Relaxed point defects in KSr7Ta4Ir4O24 (P-1)

Each is one defect in a periodic cell, named by the atoms that it adds and removes. Nearby atoms may have rearranged, and its site needn't be the most stable one. Unless it was free, the lattice is the bulk crystal's, which may come from another functional.

One O vacancy (Ir8K2O47Sr14Ta8, net moment 1.1 μB), relaxed in r2SCAN:
79
Lattice="-0.004 11.2269 -0.0002 5.6427 5.6117 7.9483 5.6435 5.6112 -7.9482" pbc="T T T"
O 5.42 5.595 -5.993
Sr 5.695 8.401 -5.986
O 5.353 11.208 -5.954
Sr 5.69 14.091 -5.979
O 7.062 9.806 -4.165
O 7.025 12.682 -4.173
O 7.035 7.07 -4.108
O 7.067 15.418 -4.084
Ir 5.642 5.614 -3.978
Ir 5.615 11.225 -3.959
O 4.206 4.184 -3.796
O 4.167 7.005 -3.817
O 4.194 9.783 -3.706
O 4.153 12.631 -3.723
Sr 8.522 16.828 -2.078
O 2.505 2.856 -2.043
Sr 2.794 5.599 -1.984
O 8.259 8.341 -2.031
O 2.506 8.356 -2.042
Sr 5.673 8.377 -2.029
K 8.513 11.213 -2.007
Sr 5.675 14.052 -2.037
O 8.266 14.092 -2.03
O 5.897 16.861 -1.968
Sr 2.78 11.215 -1.932
O 5.861 11.239 -1.933
O 4.217 6.969 -0.191
O 4.285 15.417 -0.217
O 9.912 15.424 -0.22
O 9.841 18.189 -0.199
O 4.306 9.809 -0.123
Ta 5.66 11.229 -0.085
O 4.255 12.594 -0.116
O 9.89 12.612 -0.101
O 9.944 21.007 -0.122
Ir 2.811 2.812 -0.016
Ta 5.639 5.614 -0.019
Ir 2.803 8.418 -0.014
Ir 8.46 8.416 0.009
Ir 8.464 14.038 0.008
Ta 11.275 16.839 -0.003
O 1.329 1.445 0.097
O 1.384 9.847 0.074
O 1.409 4.253 0.225
O 6.985 7.034 0.186
O 7.052 15.487 0.164
O 1.341 7.043 0.255
O 7.015 9.866 0.283
O 6.97 12.637 0.286
O 5.37 5.595 1.937
K 2.786 11.239 1.949
Sr 8.503 11.242 1.905
Sr 2.767 5.631 2.019
O 3.015 8.374 1.992
Sr 5.582 8.387 1.973
O 3.021 14.105 1.99
Sr 5.583 14.094 1.97
O 8.772 14.112 2.011
Sr 8.453 16.855 1.964
O 8.77 19.586 2.011
O 7.075 9.841 3.628
Ir 5.626 11.229 3.643
O 7.041 12.649 3.613
O 7.029 7.07 3.764
O 7.065 15.423 3.784
Ta 2.813 2.813 3.946
Ta 2.81 8.418 3.947
Ir 5.627 5.614 3.951
Ta 8.446 8.424 3.951
O 4.269 9.806 4.019
O 4.235 12.619 4.008
Ta 8.445 14.028 3.951
O 4.224 7.064 4.071
O 4.258 15.356 4.095
Sr 5.578 8.408 5.95
Sr 5.576 14.003 5.957
O 5.867 16.865 5.962
O 5.961 11.263 6.084
Ta 5.638 5.614 7.929
